Relaxed crystal structures

In2Si2O7 (C2/m), relaxed in PBE:
{"group": "C2/m", "cell": {"a": 6.719, "b": 8.746, "c": 4.763, "beta": 102.96}, "sites": [["In", "4g", 0, 0.3083, 0], ["Si", "4i", 0.2191, 0, 0.4091], ["O", "2c", 0, 0, 0.5], ["O", "4i", 0.3897, 0, 0.716], ["O", "8j", 0.2339, 0.1554, 0.2183]]}

NaInO2 (R-3m), relaxed in PBE:
{"group": "R-3m", "cell": {"a": 3.283, "c": 16.605}, "sites": [["In", "3a", 0, 0, 0], ["Na", "3b", 0, 0, 0.5], ["O", "6c", 0, 0, 0.2621]]}

KInO2 (R-3m), relaxed in PBE:
{"group": "R-3m", "cell": {"a": 3.36, "c": 18.488}, "sites": [["In", "3a", 0, 0, 0], ["K", "3b", 0, 0, 0.5], ["O", "6c", 0, 0, 0.2711]]}

InPO4 (Cmcm), relaxed in PBE:
{"group": "Cmcm", "cell": {"a": 5.383, "b": 8.173, "c": 6.929}, "sites": [["In", "4a", 0, 0, 0], ["P", "4c", 0, 0.3492, 0.25], ["O", "8f", 0, 0.251, 0.0622], ["O", "8g", 0.2386, 0.4629, 0.25]]}

CsInO2 (I-42d), relaxed in PBE:
{"group": "I-42d", "cell": {"a": 6.363, "c": 8.638}, "sites": [["In", "4a", 0, 0, 0], ["Cs", "4b", 0, 0, 0.5], ["O", "8d", 0.1279, 0.25, 0.125]]}

InOBr (Pmmn), relaxed in PBE:
{"group": "Pmmn", "origin": 2, "cell": {"a": 4.13, "b": 3.679, "c": 9.748}, "sites": [["In", "2b", 0.25, 0.75, 0.1031], ["O", "2a", 0.25, 0.25, 0.9667], ["Br", "2a", 0.25, 0.25, 0.3061]]}

Ba2InO3Cl (P4/nmm), relaxed in PBE:
{"group": "P4/nmm", "origin": 2, "cell": {"a": 4.277, "c": 15.2}, "sites": [["In", "2c", 0.25, 0.25, 0.212], ["O", "2c", 0.25, 0.25, 0.073], ["O", "4f", 0.75, 0.25, 0.2367], ["Cl", "2c", 0.25, 0.25, 0.4238], ["Ba", "2c", 0.25, 0.25, 0.9059], ["Ba", "2c", 0.25, 0.25, 0.6498]]}
